Relaxed structures from a DFT study of a free-standing 0.55 nm diameter [110] nanowire of CoSi (P213); 14 atoms per repeat

They can include metastable forms, forms that only their symmetry keeps from distorting, and reference structures, such as a clean host or a free molecule. Many lattices were held, and may come from another functional.

A wire (7 Co and 7 Si atoms), relaxed in PBEsol:
14
Lattice="6.1989 0 0 0 16.4 0 0 -8.2 14.2028" pbc="T F F"
Si 5.23 4.092 5.643
Co 6.063 2.063 5.798
Co 3.154 5.108 5.823
Si 1.565 3.48 6.085
Si 4.902 6.43 6.179
Co 3.734 2.642 6.511
Co 0.656 5.501 6.519
Co 1.503 1.886 7.563
Co 4.648 4.681 7.831
Si 5.571 2.582 7.885
Si 2.541 5.512 7.88
Si 2.998 3.188 8.564
Co 0.922 4.11 8.559
Si 6.171 6.125 8.578

A wire (7 Co and 7 Si atoms), relaxed in r2SCAN:
14
Lattice="6.1989 0 0 0 16.4 0 0 -8.2 14.2028" pbc="T F F"
Si 5.239 4.097 5.645
Co 6.072 2.069 5.792
Co 3.162 5.128 5.837
Si 1.561 3.495 6.106
Si 4.933 6.429 6.099
Co 3.738 2.648 6.498
Co 0.658 5.514 6.541
Co 1.487 1.881 7.566
Co 4.641 4.683 7.825
Si 5.557 2.578 7.884
Si 2.536 5.493 7.903
Si 2.995 3.175 8.563
Co 0.912 4.1 8.564
Si 6.167 6.11 8.597

A wire (7 Co and 7 Si atoms, net moment 9 μB), relaxed in r2SCAN:
14
Lattice="6.1989 0 0 0 16.4 0 0 -8.2 14.2028" pbc="T F F"
Si 5.219 4.131 5.643
Co 3.094 5.09 5.738
Si 1.5 3.461 5.773
Co 5.967 2.027 5.888
Si 4.896 6.461 6.112
Co 3.621 2.709 6.48
Co 0.708 5.45 6.503
Co 1.508 1.991 7.519
Co 4.722 4.787 7.885
Si 2.539 5.482 7.906
Si 5.369 2.561 7.997
Co 0.929 3.913 8.626
Si 0.219 6.105 8.616
Si 3.167 3.231 8.734
